Relaxed structures from a DFT study of CH3CH(CH3)NH adsorbed on Si-terminated NiSi2(111)

They can include metastable forms and reference structures, such as a clean host or a free molecule. Learned potentials proposed many of the starting structures, and made any amorphous part.

A slab (C3H8NNi36Si72), relaxed in rev-vdW-DF2 with the first 54 atoms held:
120
Lattice="11.5344 0 0 -5.7672 9.9891 0 0 0 27.5" pbc="T T F"
Si 0 2.22 6
Si 3.845 2.22 6
Si 7.69 2.22 6
Si -1.922 5.55 6
Si 1.922 5.55 6
Si 5.767 5.55 6
Si -3.845 8.879 6
Si 0 8.879 6
Si 3.845 8.879 6
Ni 1.922 1.11 6.785
Ni 5.767 1.11 6.785
Ni 9.612 1.11 6.785
Ni 0 4.44 6.785
Ni 3.845 4.44 6.785
Ni 7.69 4.44 6.785
Ni -1.922 7.769 6.785
Ni 1.922 7.769 6.785
Ni 5.767 7.769 6.785
Si 0 0 7.57
Si 3.845 0 7.57
Si 7.69 0 7.57
Si -1.922 3.33 7.57
Si 1.922 3.33 7.57
Si 5.767 3.33 7.57
Si -3.845 6.659 7.57
Si 0 6.659 7.57
Si 3.845 6.659 7.57
Si 1.922 1.11 9.139
Si 5.767 1.11 9.139
Si 9.612 1.11 9.139
Si 0 4.44 9.139
Si 3.845 4.44 9.139
Si 7.69 4.44 9.139
Si -1.922 7.769 9.139
Si 1.922 7.769 9.139
Si 5.767 7.769 9.139
Ni 0 0 9.924
Ni 3.845 0 9.924
Ni 7.69 0 9.924
Ni -1.922 3.33 9.924
Ni 1.922 3.33 9.924
Ni 5.767 3.33 9.924
Ni -3.845 6.659 9.924
Ni 0 6.659 9.924
Ni 3.845 6.659 9.924
Si 0 2.22 10.709
Si 3.845 2.22 10.709
Si 7.69 2.22 10.709
Si -1.922 5.55 10.709
Si 1.922 5.55 10.709
Si 5.767 5.55 10.709
Si -3.845 8.879 10.709
Si 0 8.879 10.709
Si 3.845 8.879 10.709
Si -1.888 3.31 12.272
Si 1.956 3.309 12.274
Si 5.8 3.31 12.279
Si -3.811 6.64 12.273
Si 0.036 6.641 12.265
Si 3.88 6.642 12.273
Si -5.733 9.969 12.278
Si -1.889 9.971 12.274
Si 1.958 9.97 12.272
Ni 0.034 2.202 13.063
Ni 3.879 2.198 13.065
Ni 7.728 2.199 13.06
Ni -1.878 5.533 13.056
Ni 1.957 5.53 13.059
Ni 5.804 5.532 13.062
Ni -3.806 8.856 13.063
Ni 0.037 8.855 13.059
Ni 3.878 8.857 13.064
Si 5.806 1.09 13.839
Si 3.886 4.416 13.841
Si 7.731 4.419 13.831
Si 1.96 1.087 13.854
Si 9.651 1.087 13.853
Si 0.04 4.419 13.855
Si -1.882 7.747 13.855
Si 1.96 7.745 13.855
Si 5.806 7.748 13.855
Si 0.058 2.195 15.447
Si -1.863 5.517 15.433
Si 1.98 5.514 15.438
Si -3.78 8.842 15.448
Si 0.055 8.849 15.437
Si 3.896 8.842 15.447
Si 3.897 2.183 15.469
Si 7.755 2.183 15.456
Si 5.825 5.523 15.458
Ni 5.823 1.075 16.12
Ni 3.898 4.405 16.122
Ni 7.76 4.413 16.115
Ni 1.971 1.071 16.158
Ni 9.676 1.072 16.16
Ni 0.057 4.41 16.166
Ni -1.862 7.732 16.166
Ni 1.976 7.734 16.165
Ni 5.824 7.743 16.161
Si -1.879 3.301 16.895
Si 1.99 3.302 16.897
Si 5.864 3.315 16.939
Si -3.791 6.611 16.895
Si 0.056 6.626 16.863
Si 3.902 6.613 16.891
Si -5.711 9.956 16.866
Si -1.854 9.963 16.896
Si 1.968 9.963 16.889
N 5.894 3.334 18.656
H 4.133 2.268 18.889
H 6.669 3.8 19.132
C 4.901 2.724 19.545
H 5.989 0.85 19.732
H 3.751 4.555 19.78
C 5.535 1.612 20.382
C 4.222 3.786 20.41
H 4.784 1.126 21.023
H 6.323 2.025 21.031
H 3.45 3.335 21.052
H 4.962 4.279 21.061

A slab (C3H8NNi36Si72), relaxed in rev-vdW-DF2 with the first 54 atoms held:
120
Lattice="11.5344 0 0 -5.7672 9.9891 0 0 0 27.5" pbc="T T F"
Si 0 2.22 6
Si 3.845 2.22 6
Si 7.69 2.22 6
Si -1.922 5.55 6
Si 1.922 5.55 6
Si 5.767 5.55 6
Si -3.845 8.879 6
Si 0 8.879 6
Si 3.845 8.879 6
Ni 1.922 1.11 6.785
Ni 5.767 1.11 6.785
Ni 9.612 1.11 6.785
Ni 0 4.44 6.785
Ni 3.845 4.44 6.785
Ni 7.69 4.44 6.785
Ni -1.922 7.769 6.785
Ni 1.922 7.769 6.785
Ni 5.767 7.769 6.785
Si 0 0 7.57
Si 3.845 0 7.57
Si 7.69 0 7.57
Si -1.922 3.33 7.57
Si 1.922 3.33 7.57
Si 5.767 3.33 7.57
Si -3.845 6.659 7.57
Si 0 6.659 7.57
Si 3.845 6.659 7.57
Si 1.922 1.11 9.139
Si 5.767 1.11 9.139
Si 9.612 1.11 9.139
Si 0 4.44 9.139
Si 3.845 4.44 9.139
Si 7.69 4.44 9.139
Si -1.922 7.769 9.139
Si 1.922 7.769 9.139
Si 5.767 7.769 9.139
Ni 0 0 9.924
Ni 3.845 0 9.924
Ni 7.69 0 9.924
Ni -1.922 3.33 9.924
Ni 1.922 3.33 9.924
Ni 5.767 3.33 9.924
Ni -3.845 6.659 9.924
Ni 0 6.659 9.924
Ni 3.845 6.659 9.924
Si 0 2.22 10.709
Si 3.845 2.22 10.709
Si 7.69 2.22 10.709
Si -1.922 5.55 10.709
Si 1.922 5.55 10.709
Si 5.767 5.55 10.709
Si -3.845 8.879 10.709
Si 0 8.879 10.709
Si 3.845 8.879 10.709
Si -1.889 3.309 12.273
Si 1.956 3.309 12.272
Si 5.801 3.31 12.278
Si -3.813 6.638 12.273
Si 0.033 6.641 12.279
Si 3.878 6.638 12.272
Si -5.734 9.967 12.265
Si -1.888 9.971 12.274
Si 1.954 9.969 12.274
Ni 0.036 2.19 13.056
Ni 3.877 2.199 13.063
Ni 7.729 2.197 13.063
Ni -1.889 5.527 13.061
Ni 1.959 5.526 13.06
Ni 5.802 5.531 13.064
Ni -3.811 8.859 13.059
Ni 0.035 8.861 13.065
Ni 3.884 8.859 13.059
Si 0.038 4.414 13.831
Si -1.882 7.745 13.84
Si 1.958 7.745 13.84
Si 1.959 1.086 13.855
Si 5.805 1.089 13.854
Si 9.651 1.086 13.855
Si 3.883 4.417 13.853
Si 7.727 4.416 13.855
Si 5.806 7.749 13.855
Si 0.056 2.184 15.433
Si 3.894 2.182 15.447
Si 7.753 2.182 15.448
Si 5.824 5.524 15.447
Si -3.788 8.847 15.438
Si 3.897 8.847 15.438
Si -1.872 5.512 15.458
Si 1.985 5.511 15.456
Si 0.056 8.852 15.469
Ni 0.057 4.392 16.114
Ni -1.868 7.74 16.121
Ni 1.978 7.738 16.122
Ni 1.975 1.076 16.166
Ni 5.824 1.087 16.158
Ni 9.672 1.076 16.166
Ni 3.909 4.403 16.16
Ni 7.74 4.403 16.161
Ni 5.823 7.74 16.165
Si -1.855 3.307 16.895
Si 1.967 3.306 16.895
Si 5.823 3.297 16.866
Si -3.778 6.633 16.891
Si 0.058 6.583 16.939
Si 3.888 6.633 16.889
Si -1.866 9.944 16.896
Si 1.978 9.943 16.897
Si -5.711 9.957 16.863
N 0.048 6.547 18.656
H 0.08 8.605 18.889
H 0.03 5.643 19.131
C 0.065 7.713 19.545
H 2.229 7.716 19.758
H -2.099 7.784 19.753
C 1.334 7.724 20.397
C -1.206 7.765 20.394
H 1.366 6.835 21.047
H -1.267 6.878 21.045
H 1.367 8.617 21.04
H -1.213 8.659 21.035

A slab (C3H8NNi36Si72), relaxed in rev-vdW-DF2 with the first 54 atoms held:
120
Lattice="11.5344 0 0 -5.7672 9.9891 0 0 0 27.5" pbc="T T F"
Si 0 2.22 6
Si 3.845 2.22 6
Si 7.69 2.22 6
Si -1.922 5.55 6
Si 1.922 5.55 6
Si 5.767 5.55 6
Si -3.845 8.879 6
Si 0 8.879 6
Si 3.845 8.879 6
Ni 1.922 1.11 6.785
Ni 5.767 1.11 6.785
Ni 9.612 1.11 6.785
Ni 0 4.44 6.785
Ni 3.845 4.44 6.785
Ni 7.69 4.44 6.785
Ni -1.922 7.769 6.785
Ni 1.922 7.769 6.785
Ni 5.767 7.769 6.785
Si 0 0 7.57
Si 3.845 0 7.57
Si 7.69 0 7.57
Si -1.922 3.33 7.57
Si 1.922 3.33 7.57
Si 5.767 3.33 7.57
Si -3.845 6.659 7.57
Si 0 6.659 7.57
Si 3.845 6.659 7.57
Si 1.922 1.11 9.139
Si 5.767 1.11 9.139
Si 9.612 1.11 9.139
Si 0 4.44 9.139
Si 3.845 4.44 9.139
Si 7.69 4.44 9.139
Si -1.922 7.769 9.139
Si 1.922 7.769 9.139
Si 5.767 7.769 9.139
Ni 0 0 9.924
Ni 3.845 0 9.924
Ni 7.69 0 9.924
Ni -1.922 3.33 9.924
Ni 1.922 3.33 9.924
Ni 5.767 3.33 9.924
Ni -3.845 6.659 9.924
Ni 0 6.659 9.924
Ni 3.845 6.659 9.924
Si 0 2.22 10.709
Si 3.845 2.22 10.709
Si 7.69 2.22 10.709
Si -1.922 5.55 10.709
Si 1.922 5.55 10.709
Si 5.767 5.55 10.709
Si -3.845 8.879 10.709
Si 0 8.879 10.709
Si 3.845 8.879 10.709
Si -1.889 3.311 12.279
Si 1.956 3.308 12.272
Si 5.799 3.308 12.273
Si -3.81 6.641 12.274
Si 0.032 6.639 12.274
Si 3.878 6.638 12.265
Si -5.734 9.969 12.272
Si -1.889 9.969 12.278
Si 1.955 9.969 12.273
Ni 0.037 2.197 13.06
Ni 3.88 2.202 13.064
Ni 7.723 2.197 13.061
Ni -1.887 5.531 13.065
Ni 1.961 5.529 13.059
Ni 5.801 5.53 13.059
Ni 3.881 8.85 13.056
Ni -3.813 8.858 13.063
Ni 0.039 8.857 13.063
Si 9.65 1.085 13.831
Si 0.036 4.416 13.84
Si 7.73 4.416 13.84
Si 1.961 1.087 13.853
Si 5.804 1.087 13.855
Si 3.883 4.419 13.855
Si -1.885 7.748 13.854
Si 1.961 7.745 13.855
Si 5.804 7.745 13.855
Si 3.902 2.194 15.447
Si 1.974 5.517 15.437
Si 5.824 5.518 15.438
Si -3.795 8.842 15.447
Si 0.063 8.842 15.448
Si 3.901 8.844 15.433
Si 0.063 2.182 15.456
Si 7.74 2.183 15.458
Si -1.866 5.522 15.469
Ni 9.669 1.063 16.115
Ni 0.056 4.409 16.121
Ni 7.744 4.411 16.121
Ni 1.986 1.073 16.16
Ni 5.817 1.073 16.161
Ni 3.9 4.411 16.165
Ni -1.866 7.747 16.158
Ni 1.983 7.736 16.166
Ni 5.82 7.736 16.166
Si -1.864 3.254 16.939
Si 1.966 3.303 16.889
Si 5.834 3.304 16.891
Si -3.788 6.615 16.896
Si 0.055 6.613 16.897
Si 3.901 6.628 16.863
Si -5.723 9.966 16.895
Si -1.867 9.957 16.866
Si 1.99 9.967 16.895
N 9.661 3.222 18.656
H -1.863 5.281 18.883
H 9.647 2.319 19.134
C -1.867 4.39 19.541
H 0.298 4.418 19.75
H 7.504 4.439 19.755
C -0.596 4.419 20.391
C 8.399 4.431 20.394
H -0.552 3.533 21.045
H 8.349 3.545 21.048
H -0.57 5.315 21.029
H 8.384 5.327 21.033

A slab (C3H8NNi36Si72), relaxed in rev-vdW-DF2 with the first 54 atoms held:
120
Lattice="11.5344 0 0 -5.7672 9.9891 0 0 0 27.5" pbc="T T F"
Si 0 2.22 6
Si 3.845 2.22 6
Si 7.69 2.22 6
Si -1.922 5.55 6
Si 1.922 5.55 6
Si 5.767 5.55 6
Si -3.845 8.879 6
Si 0 8.879 6
Si 3.845 8.879 6
Ni 1.922 1.11 6.785
Ni 5.767 1.11 6.785
Ni 9.612 1.11 6.785
Ni 0 4.44 6.785
Ni 3.845 4.44 6.785
Ni 7.69 4.44 6.785
Ni -1.922 7.769 6.785
Ni 1.922 7.769 6.785
Ni 5.767 7.769 6.785
Si 0 0 7.57
Si 3.845 0 7.57
Si 7.69 0 7.57
Si -1.922 3.33 7.57
Si 1.922 3.33 7.57
Si 5.767 3.33 7.57
Si -3.845 6.659 7.57
Si 0 6.659 7.57
Si 3.845 6.659 7.57
Si 1.922 1.11 9.139
Si 5.767 1.11 9.139
Si 9.612 1.11 9.139
Si 0 4.44 9.139
Si 3.845 4.44 9.139
Si 7.69 4.44 9.139
Si -1.922 7.769 9.139
Si 1.922 7.769 9.139
Si 5.767 7.769 9.139
Ni 0 0 9.924
Ni 3.845 0 9.924
Ni 7.69 0 9.924
Ni -1.922 3.33 9.924
Ni 1.922 3.33 9.924
Ni 5.767 3.33 9.924
Ni -3.845 6.659 9.924
Ni 0 6.659 9.924
Ni 3.845 6.659 9.924
Si 0 2.22 10.709
Si 3.845 2.22 10.709
Si 7.69 2.22 10.709
Si -1.922 5.55 10.709
Si 1.922 5.55 10.709
Si 5.767 5.55 10.709
Si -3.845 8.879 10.709
Si 0 8.879 10.709
Si 3.845 8.879 10.709
Si -1.889 3.312 12.274
Si 1.957 3.312 12.272
Si 5.801 3.311 12.278
Si -3.812 6.639 12.274
Si 0.032 6.64 12.279
Si 3.879 6.641 12.272
Si -5.732 9.972 12.265
Si -1.888 9.972 12.273
Si 1.956 9.971 12.273
Ni 0.037 2.197 13.059
Ni 3.878 2.198 13.064
Ni 7.728 2.197 13.063
Ni -1.889 5.528 13.065
Ni 1.961 5.529 13.06
Ni 5.801 5.532 13.063
Ni -3.811 8.861 13.059
Ni 0.036 8.862 13.061
Ni 3.888 8.863 13.056
Si 0.038 4.421 13.84
Si -1.882 7.746 13.84
Si 1.963 7.749 13.831
Si 1.959 1.087 13.855
Si 5.806 1.09 13.854
Si 9.652 1.088 13.855
Si 3.883 4.418 13.853
Si 7.727 4.418 13.854
Si 5.807 7.749 13.855
Si 0.054 2.191 15.438
Si 3.895 2.183 15.447
Si 7.753 2.184 15.448
Si 5.824 5.526 15.447
Si -3.789 8.846 15.438
Si 3.903 8.848 15.433
Si -1.871 5.515 15.469
Si 1.987 5.514 15.456
Si 0.057 8.854 15.458
Ni 0.054 4.407 16.122
Ni -1.871 7.737 16.12
Ni 1.991 7.744 16.115
Ni 1.975 1.077 16.165
Ni 5.823 1.085 16.161
Ni 9.671 1.075 16.166
Ni 3.908 4.403 16.16
Ni 7.737 4.402 16.158
Ni 5.822 7.741 16.166
Si -1.855 3.305 16.897
Si 1.967 3.305 16.889
Si 5.823 3.298 16.866
Si -3.779 6.633 16.895
Si 0.094 6.648 16.939
Si 3.887 6.632 16.895
Si -1.867 9.945 16.891
Si 1.975 9.942 16.895
Si -5.712 9.957 16.863
N 0.116 6.673 18.656
H -1.663 5.636 18.881
H 0.891 7.135 19.135
C -0.895 6.086 19.54
H -2.019 7.937 19.747
H 0.162 4.198 19.756
C -0.287 4.972 20.394
C -1.567 7.166 20.389
H -1.053 4.504 21.031
H 0.5 5.379 21.049
H -2.352 6.733 21.026
H -0.826 7.654 21.043
